Relaxed structures: Fd-3m YNi2(100) on Fm-3m TaN(100)

2 cells of YNi2(100) on 5 of TaN(100), with [010] along [01-3]; the film is strained by −2.3% and −2.3% in the plane and +2.4% along its normal. The learned potential PET-MAD placed the film on the substrate, for up to three pairs of terminations. DFT then relaxed up to 6 Å on each side of the interface, with the rest of the substrate held and the rest of the film rigid, and the same atoms of each slab alone.

The interface (30 N, 28 Ni, 30 Ta and 14 Y atoms), relaxed in r2SCAN+rVV10:
102
Lattice="3.1032 6.2063 0 -6.2063 3.1032 0 0 0 38.4" pbc="T T F"
N -3.381 3.003 6.621
N -0.277 3.003 6.621
N -3.381 6.106 6.621
N -0.277 6.106 6.621
N 2.826 6.106 6.621
Ta -1.831 1.448 6.982
Ta -4.934 4.551 6.982
Ta -1.831 4.551 6.982
Ta 1.272 4.551 6.982
Ta -1.831 7.654 6.982
Ta -3.341 3.025 8.908
Ta -0.238 3.025 8.908
Ta -3.341 6.128 8.908
Ta -0.238 6.128 8.908
Ta 2.865 6.128 8.908
N -1.789 1.476 9.159
N -4.892 4.58 9.159
N -1.789 4.58 9.159
N 1.314 4.58 9.159
N -1.789 7.683 9.159
N -3.404 3.011 11.162
N -0.301 3.011 11.162
N -3.404 6.114 11.162
N -0.301 6.114 11.162
N 2.802 6.114 11.162
Ta -1.844 1.462 11.373
Ta -4.947 4.565 11.373
Ta -1.844 4.565 11.373
Ta 1.259 4.565 11.373
Ta -1.844 7.668 11.373
Ta -0.024 3.24 13.349
Ta -0.034 0.123 13.359
Ta -3.117 3.236 13.358
Ta -3.118 6.344 13.361
Ta -0.02 6.349 13.354
N -1.589 1.676 13.717
N -4.703 4.779 13.693
N -1.581 4.786 13.681
N 1.51 4.775 13.688
N -1.576 7.883 13.714
N -3.176 3.234 15.618
N -0.132 3.174 15.613
N 2.984 6.25 15.637
N -3.185 6.284 15.604
N -0.053 6.274 15.632
Ta -1.654 1.622 15.892
Ta -4.765 4.745 15.881
Ta -1.628 4.742 15.9
Ta 1.429 4.684 15.895
Ta -1.634 7.821 15.89
Ta 0.041 0.202 17.838
Ta -3.267 3.008 17.848
Ta 0.028 3.212 17.881
Ta -3.194 6.291 17.894
Ta -0.213 6.296 17.913
N -1.673 4.588 18.111
N 1.497 4.902 18.097
N -1.602 1.627 18.235
N -4.6 4.694 18.231
N -1.761 7.875 18.29
Ni -0.539 1.777 19.993
Ni -4.525 5.583 20.016
Ni -2.886 1.468 20.103
Ni -1.973 6.984 20.051
Y -2.044 4.25 20.41
Y 1.788 5.227 20.417
Ni 0.237 3.495 21.808
Ni -0.524 5.939 21.838
Ni -5.253 4.248 21.868
Ni -1.282 8.292 21.909
Y -1.696 1.627 22.577
Y -3.259 6.265 22.598
Ni -3.642 3.593 23.638
Ni -1.322 4.335 23.598
Ni 1.021 5.096 23.594
Ni -2.877 8.956 23.642
Y 0.62 2.382 24.474
Y -0.923 7.056 24.474
Ni -2.093 2.78 25.428
Ni -2.869 5.107 25.426
Ni 1.786 6.658 25.426
Ni -3.645 7.435 25.428
Y -4.81 3.168 26.336
Y -0.155 4.72 26.336
Ni -0.543 2.005 27.236
Ni -4.426 5.883 27.238
Ni -2.094 6.66 27.236
Ni 0.228 7.434 27.238
Y -2.482 3.945 28.111
Y 2.173 5.497 28.111
Ni 0.236 3.543 29.081
Ni -5.204 4.348 29.082
Ni -0.55 5.9 29.082
Ni -1.316 8.197 29.081
Y -1.709 1.617 29.894
Y -3.26 6.272 29.894
Ni -3.638 3.562 30.776
Ni -1.338 4.327 30.776
Ni 1.017 5.113 30.776
Ni -2.89 8.982 30.776
Y 0.62 2.389 31.86
Y -0.932 7.044 31.86

The strained slab of Fd-3m YNi2(100) alone (28 Ni and 14 Y atoms), relaxed in r2SCAN+rVV10:
42
Lattice="3.1032 6.2063 0 -6.2063 3.1032 0 0 0 25.6" pbc="T T F"
Ni -0.751 1.94 6.964
Ni -4.664 5.808 6.964
Ni -2.303 6.596 6.964
Ni -0.01 7.36 6.964
Y -2.706 3.875 7.137
Y 1.945 5.426 7.138
Ni -0.005 3.523 8.582
Ni -5.411 4.226 8.582
Ni -0.756 5.778 8.582
Ni -1.556 8.178 8.582
Y -1.932 1.547 9.348
Y -3.483 6.202 9.348
Ni -3.876 3.485 10.358
Ni -1.54 4.264 10.358
Ni 0.779 5.037 10.358
Ni -3.091 8.919 10.358
Y 0.396 2.324 11.235
Y -1.156 6.978 11.235
Ni -2.319 2.711 12.169
Ni -3.095 5.038 12.167
Ni 1.559 6.589 12.167
Ni -3.871 7.366 12.169
Y -5.036 3.1 13.077
Y -0.381 4.651 13.077
Ni -0.769 1.937 13.977
Ni -4.653 5.814 13.979
Ni -2.321 6.591 13.977
Ni 0.002 7.365 13.979
Y -2.708 3.877 14.852
Y 1.946 5.428 14.852
Ni 0.01 3.474 15.822
Ni -5.431 4.28 15.822
Ni -0.776 5.831 15.822
Ni -1.542 8.129 15.822
Y -1.935 1.548 16.635
Y -3.486 6.203 16.635
Ni -3.864 3.493 17.517
Ni -1.564 4.259 17.517
Ni 0.791 5.045 17.517
Ni -3.116 8.913 17.517
Y 0.394 2.32 18.601
Y -1.158 6.975 18.601

The interface (30 N, 28 Ni, 30 Ta and 14 Y atoms), relaxed in r2SCAN+rVV10:
102
Lattice="3.1032 6.2063 0 -6.2063 3.1032 0 0 0 38.4" pbc="T T F"
N -3.381 3.003 6.679
N -0.277 3.003 6.679
N -3.381 6.106 6.679
N -0.277 6.106 6.679
N 2.826 6.106 6.679
Ta -1.831 1.448 7.04
Ta -4.934 4.551 7.04
Ta -1.831 4.551 7.04
Ta 1.272 4.551 7.04
Ta -1.831 7.654 7.04
Ta -3.341 3.025 8.965
Ta -0.238 3.025 8.965
Ta -3.341 6.128 8.965
Ta -0.238 6.128 8.965
Ta 2.865 6.128 8.965
N -1.789 1.476 9.217
N -4.892 4.58 9.217
N -1.789 4.58 9.217
N 1.314 4.58 9.217
N -1.789 7.683 9.217
N -3.404 3.011 11.22
N -0.301 3.011 11.22
N -3.404 6.114 11.22
N -0.301 6.114 11.22
N 2.802 6.114 11.22
Ta -1.844 1.462 11.431
Ta -4.947 4.565 11.431
Ta -1.844 4.565 11.431
Ta 1.259 4.565 11.431
Ta -1.844 7.668 11.431
Ta -6.144 3.144 13.416
Ta -3.045 3.133 13.413
Ta 0.058 3.145 13.41
Ta -3.043 6.236 13.413
Ta 0.072 6.226 13.413
N -1.514 1.58 13.724
N -4.624 4.695 13.749
N -1.509 7.775 13.747
N -1.528 4.68 13.77
N 1.598 4.673 13.774
N -6.182 3.123 15.69
N -3.178 3.095 15.694
N -0.079 3.145 15.667
N -3.131 6.202 15.705
N 0.02 6.158 15.668
Ta -1.615 1.552 15.909
Ta -1.613 7.685 15.949
Ta 1.518 4.604 15.976
Ta -4.685 4.686 15.96
Ta -1.596 4.703 15.975
Ta 0.159 2.839 17.942
Ta -2.811 3.196 17.939
Ta 2.816 6.108 17.925
Ta -0.144 6.48 17.961
N -4.503 4.556 18.135
N -1.691 7.874 18.115
N -1.535 1.552 18.168
N 1.46 4.537 18.209
N -1.517 4.832 18.198
Ta -3.148 6.218 19.048
Y -4.669 3.074 20.203
Y -0.123 4.628 20.248
Ni -0.459 1.923 21.219
Ni -4.37 5.798 21.194
Ni -2.011 6.578 21.218
Ni 0.287 7.319 21.216
Y -2.431 3.844 22.14
Y 2.274 5.425 22.065
Ni 0.295 3.474 23.005
Ni -5.128 4.236 23.013
Ni -0.469 5.786 23.012
Ni -1.252 8.132 23.028
Y -1.636 1.512 23.919
Y -3.201 6.196 23.889
Ni -3.581 3.471 24.841
Ni -1.258 4.246 24.827
Ni 1.075 5.013 24.82
Ni -2.809 8.896 24.834
Y 0.693 2.308 25.764
Y -0.877 6.955 25.762
Ni -2.033 2.691 26.663
Ni -2.809 5.018 26.661
Ni 1.846 6.569 26.661
Ni -3.585 7.346 26.663
Y -4.75 3.079 27.573
Y -0.096 4.631 27.573
Ni -0.499 1.911 28.461
Ni -4.348 5.799 28.46
Ni -2.051 6.565 28.461
Ni 0.306 7.351 28.46
Y -2.422 3.855 29.418
Y 2.233 5.407 29.418
Ni 0.304 3.442 30.197
Ni -5.145 4.268 30.198
Ni -0.49 5.819 30.198
Ni -1.248 8.096 30.197
Y -1.646 1.527 31.563
Y -3.198 6.182 31.563
Ni -3.581 3.468 31.831
Ni -1.254 4.241 31.831
Ni 1.074 5.02 31.831
Ni -2.806 8.896 31.831

The strained slab of Fd-3m YNi2(100) alone (28 Ni and 14 Y atoms), relaxed in r2SCAN+rVV10:
42
Lattice="3.1032 6.2063 0 -6.2063 3.1032 0 0 0 25.6" pbc="T T F"
Y -4.918 3.277 6.995
Y -0.135 4.441 6.991
Ni -0.613 1.905 8.086
Ni -4.444 5.799 8.088
Ni -2.138 6.532 8.099
Ni 0.208 7.313 8.1
Y -2.523 3.832 8.978
Y 2.14 5.385 8.977
Ni 0.188 3.465 9.808
Ni -5.233 4.209 9.801
Ni -0.577 5.759 9.789
Ni -1.362 8.114 9.776
Y -1.75 1.494 10.783
Y -3.291 6.152 10.785
Ni -3.69 3.433 11.661
Ni -1.348 4.211 11.663
Ni 0.965 4.982 11.663
Ni -2.9 8.869 11.661
Y 0.583 2.267 12.588
Y -0.967 6.922 12.589
Ni -2.129 2.653 13.483
Ni -2.905 4.98 13.481
Ni 1.75 6.532 13.481
Ni -3.681 7.308 13.483
Y -4.847 3.042 14.394
Y -0.192 4.593 14.394
Ni -0.595 1.873 15.281
Ni -4.444 5.761 15.28
Ni -2.147 6.528 15.281
Ni 0.21 7.313 15.28
Y -2.518 3.818 16.238
Y 2.137 5.369 16.238
Ni 0.208 3.404 17.017
Ni -5.241 4.23 17.017
Ni -0.586 5.782 17.017
Ni -1.344 8.059 17.017
Y -1.742 1.49 18.383
Y -3.294 6.144 18.383
Ni -3.677 3.43 18.651
Ni -1.351 4.203 18.651
Ni 0.978 4.982 18.651
Ni -2.902 8.858 18.651
